Relaxed structures from a DFT study of interstitial F in amorphous In-Ga-Zn oxide (In:Ga:Zn = 2:1:3)

They can include metastable forms and reference structures, such as a clean host or a free molecule. Learned potentials proposed many of the starting structures, and made any amorphous part.

A periodic cell (FGa12In24O90Zn36, charge -1), relaxed in r2SCAN:
163
Lattice="12.6329 0 0 0 12.6329 0 0 0 12.6329" pbc="T T T"
O 8.441 6.22 0.014
Zn 8.533 9.505 0.046
In 6.407 12.091 0.091
Ga 8.967 4.486 0.159
O 3.403 2.05 0.443
Zn 4.177 5.761 0.37
Zn 10.872 7.079 0.391
In 1.789 8.466 0.379
Zn 1.473 1.737 0.539
Ga 0.687 5.125 0.516
Zn 11.422 9.955 0.459
O 8.441 11.35 0.631
O 1.589 10.838 0.667
O 2.229 6.184 0.821
O 5.451 7.124 0.813
Zn 10.742 0.691 0.908
O 12.153 1.98 0.908
O 5.606 10.307 1.004
O 12.442 8.414 1.171
O 6.241 1.158 1.306
Zn 3.556 10.876 1.279
O 4.848 4.202 1.492
O 11.157 11.535 1.639
O 9.562 3.808 1.774
O 8.029 8.782 1.859
In 7.866 2.405 1.974
O 2.965 9.017 2.047
In 8.144 6.751 2.124
Zn 3.691 2.716 2.248
O 0.283 4.48 2.231
Zn 0.506 11.678 2.167
O 10.374 6.478 2.268
Zn 4.588 8.027 2.282
Ga 9.229 11.671 2.293
O 1.454 0.787 2.427
O 9.367 0.936 2.394
Ga 6.727 9.916 2.424
O 7.052 5.089 2.738
Zn 0.34 2.426 2.804
Zn 2.236 5.726 2.819
Zn 11.859 7.739 2.878
O 7.266 11.568 3.041
O 3.978 11.655 3.047
Zn 5.71 0.184 3.148
Ga 5.176 4.955 3.181
In 10.995 4.592 3.256
O 4.176 6.506 3.352
O 3.14 4.134 3.505
O 4.617 1.698 3.639
O 1.062 7.119 3.574
Zn 1.693 9.024 3.552
O 5.645 9.089 3.704
O 0.67 10.605 3.745
O 9.638 10.965 3.939
O 11.483 2.421 4.048
O 7.525 2.502 4.012
In 2.841 0.622 4.083
O 8.065 6.994 4.359
In 9.509 1.905 4.483
O 11.248 8.504 4.463
O 1.589 2.34 4.659
In 7.71 4.837 4.792
In 4.285 10.447 4.784
In 11.507 10.579 4.81
O 9.616 4.137 4.948
O 5.637 4.5 4.948
O 11.988 5.314 5.069
Zn 3.765 7.075 5.142
Zn 9.613 7.867 5.051
Zn 6.59 8.034 5.104
In 7.957 11.485 5.121
O 2.841 8.822 5.191
Zn 5.784 2.395 5.271
Ga 2.681 3.766 5.342
Ga 0.722 6.461 5.283
O 5.96 12.111 5.292
O 2.449 5.704 5.693
F 7.914 9.43 5.713
O 9.136 0.412 5.845
O 3.156 12.053 5.772
In 0.038 1.775 5.876
O 12.263 12.376 5.883
O 3.994 2.68 6.093
O 5.322 7.216 6.289
In 10.668 4.951 6.704
Zn 5.498 5.323 6.731
O 0.549 7.609 6.679
O 4.941 9.928 6.699
O 10.78 10.143 6.729
O 7.001 2.365 6.848
O 10.038 7.009 6.8
Zn 1.45 11.91 6.773
Ga 2.046 8.695 6.912
O 11.606 3.043 7.03
O 7.489 5.444 6.953
In 5.083 11.899 7.245
O 1.873 3.852 7.317
Zn 11.443 8.418 7.283
Zn 11.021 11.909 7.44
Zn 8.166 0.889 7.512
O 1.449 1.07 7.565
O 1.38 10.207 7.556
Zn 8.408 7.057 7.839
In 3.246 2.238 7.927
Zn 2.673 5.606 7.871
O 3.076 7.698 8.108
In 5.124 8.398 8.142
O 6.991 12.059 8.19
In 7.466 3.771 8.306
O 9.539 3.992 8.344
O 4.511 4.677 8.256
Zn 0.319 3.796 8.408
O 9.877 0.515 8.52
Zn 10.532 2.292 8.503
O 7.189 8.334 8.62
O 4.585 0.664 8.692
O 11.862 5.386 8.802
O 12.224 11.936 9.075
O 11.908 8.508 9.223
Zn 0.45 10.124 9.271
Zn 0.727 0.906 9.397
O 5.046 10.174 9.441
O 7.649 2.016 9.513
Ga 6.296 0.708 9.645
In 7.282 10.32 9.586
O 12.159 2.474 9.668
O 9.322 6.912 9.746
Zn 10.162 5.165 9.811
O 2.07 5.711 9.792
O 2.613 2.395 9.876
Ga 5.093 5.26 9.899
O 9.344 10.364 9.893
O 6.932 5.034 9.986
In 0.166 6.732 10.095
O 5.019 7.095 10.056
Zn 10.232 8.686 10.204
Zn 3.057 7.531 10.259
O 2.062 10.93 10.258
In 10.476 12.035 10.326
In 7.463 6.977 10.71
Ga 3.779 10.459 10.729
Zn 2.441 4.077 10.784
O 7.027 12.057 10.802
O 1.346 8.128 11.022
O 5.405 1.608 11.052
Zn 8.663 2.177 11.104
In 3.432 0.963 11.152
O 9.966 3.895 11.324
O 4.331 4.536 11.43
O 7.165 8.923 11.399
O 1.274 0.675 11.461
O 11.911 10.98 11.538
O 10.197 1.078 11.64
In 11.765 2.785 11.654
Ga 1.018 11.496 11.682
O 3.668 8.934 11.781
O 12.052 5.909 12.031
O 4.166 11.802 12.002
O 1.08 3.652 12.113
O 10.189 8.666 12.197
Zn 5.49 8.687 12.329
In 5.454 2.939 12.566
O 7.626 3.145 12.585

A periodic cell (FGa12In24O90Zn36, charge -1), relaxed in HSE06:
163
Lattice="12.6329 0 0 0 12.6329 0 0 0 12.6329" pbc="T T T"
O 8.417 6.201 0.031
Zn 8.522 9.491 0.052
In 6.408 12.079 0.089
Ga 8.962 4.478 0.177
O 3.405 2.072 0.442
Zn 4.175 5.744 0.375
Zn 10.913 7.098 0.396
In 1.789 8.458 0.379
Zn 11.43 9.96 0.448
Zn 1.471 1.73 0.526
Ga 0.684 5.108 0.522
O 8.425 11.335 0.645
O 1.581 10.84 0.664
O 2.222 6.16 0.833
O 5.412 7.132 0.809
Zn 10.738 0.673 0.876
O 12.146 1.966 0.879
O 5.605 10.31 0.995
O 12.449 8.417 1.174
O 6.243 1.143 1.292
Zn 3.551 10.862 1.275
O 4.88 4.193 1.502
O 11.147 11.533 1.633
O 9.543 3.806 1.792
O 8.009 8.775 1.865
In 7.871 2.372 1.961
O 2.946 9.007 2.039
In 8.179 6.763 2.139
O 0.246 4.458 2.221
Zn 0.504 11.675 2.169
Zn 3.712 2.727 2.257
O 10.38 6.47 2.263
Zn 4.578 8.032 2.29
Ga 9.234 11.669 2.29
O 1.446 0.8 2.425
O 9.368 0.93 2.38
Ga 6.719 9.924 2.419
Zn 0.304 2.413 2.795
O 7.057 5.147 2.756
Zn 2.254 5.737 2.827
Zn 11.867 7.725 2.885
O 3.968 11.647 3.046
O 7.257 11.569 3.041
Zn 5.689 0.176 3.131
Ga 5.196 4.975 3.178
In 10.986 4.589 3.259
O 4.179 6.505 3.361
O 3.134 4.134 3.508
O 4.605 1.687 3.645
O 1.06 7.112 3.585
Zn 1.691 9.028 3.561
O 5.636 9.106 3.701
O 0.641 10.597 3.741
O 9.635 10.979 3.938
O 7.529 2.51 3.982
In 2.833 0.623 4.069
O 11.465 2.422 4.058
O 8.084 7.006 4.376
O 11.237 8.514 4.447
In 9.494 1.916 4.471
O 1.59 2.329 4.676
In 7.715 4.86 4.789
In 4.285 10.462 4.795
In 11.494 10.574 4.809
O 9.605 4.143 4.946
O 5.653 4.507 4.94
O 11.965 5.336 5.067
Zn 9.634 7.855 5.086
Zn 6.599 8.051 5.091
In 7.95 11.5 5.098
Zn 3.762 7.076 5.153
O 2.845 8.827 5.187
Zn 5.785 2.417 5.278
Ga 2.685 3.759 5.342
Ga 0.723 6.453 5.289
O 5.953 12.081 5.302
O 2.444 5.694 5.692
F 7.889 9.469 5.719
O 3.136 12.062 5.74
O 9.104 0.428 5.816
In 0.036 1.774 5.875
O 12.253 12.386 5.873
O 4 2.699 6.11
O 5.331 7.235 6.283
In 10.658 4.942 6.696
Zn 5.519 5.344 6.726
O 0.567 7.61 6.673
O 4.871 9.945 6.725
O 10.805 10.13 6.727
Zn 1.447 11.904 6.749
O 7.017 2.379 6.848
O 10.047 6.996 6.825
Ga 2.061 8.699 6.91
O 11.617 3.053 7.02
O 7.502 5.439 6.955
O 1.88 3.843 7.323
Zn 11.466 8.405 7.3
In 5.106 11.894 7.252
Zn 11.034 11.901 7.434
Zn 8.165 0.883 7.507
O 1.376 10.204 7.542
O 1.442 1.061 7.566
In 3.228 2.212 7.915
Zn 2.692 5.593 7.878
Zn 8.403 7.054 7.86
O 3.092 7.709 8.106
In 5.13 8.411 8.144
O 6.994 12.057 8.204
In 7.481 3.769 8.303
O 9.547 3.991 8.34
O 4.531 4.715 8.254
Zn 0.318 3.803 8.405
O 9.886 0.518 8.501
Zn 10.551 2.292 8.495
O 7.186 8.365 8.597
O 4.601 0.669 8.664
O 11.869 5.387 8.827
O 12.218 11.932 9.077
O 11.916 8.497 9.246
Zn 0.452 10.125 9.257
Zn 0.728 0.898 9.399
O 7.644 2.018 9.512
O 5.054 10.166 9.459
Ga 6.294 0.709 9.645
In 7.28 10.315 9.595
O 12.165 2.47 9.672
Zn 10.163 5.165 9.812
O 2.074 5.704 9.791
O 9.309 6.912 9.761
O 2.639 2.387 9.869
Ga 5.105 5.272 9.899
O 9.336 10.375 9.911
O 6.941 5.042 9.974
In 0.18 6.72 10.108
O 5.03 7.1 10.066
Zn 10.23 8.693 10.211
Zn 3.064 7.532 10.252
O 2.054 10.908 10.259
In 10.477 12.037 10.31
In 7.477 6.954 10.746
Ga 3.776 10.467 10.728
Zn 2.454 4.067 10.783
O 7.003 12.05 10.805
O 5.405 1.616 11.049
O 1.357 8.093 11.044
Zn 8.657 2.183 11.104
In 3.442 0.98 11.17
O 9.969 3.897 11.344
O 4.349 4.534 11.427
O 7.168 8.897 11.396
O 1.3 0.664 11.453
O 11.911 11.008 11.54
O 10.191 1.071 11.613
In 11.76 2.785 11.646
Ga 1.023 11.492 11.677
O 3.658 8.95 11.78
O 12.064 5.91 12.036
O 4.158 11.813 11.991
O 1.069 3.649 12.103
O 10.188 8.668 12.207
Zn 5.48 8.676 12.313
In 5.456 2.937 12.563
O 7.624 3.137 12.596
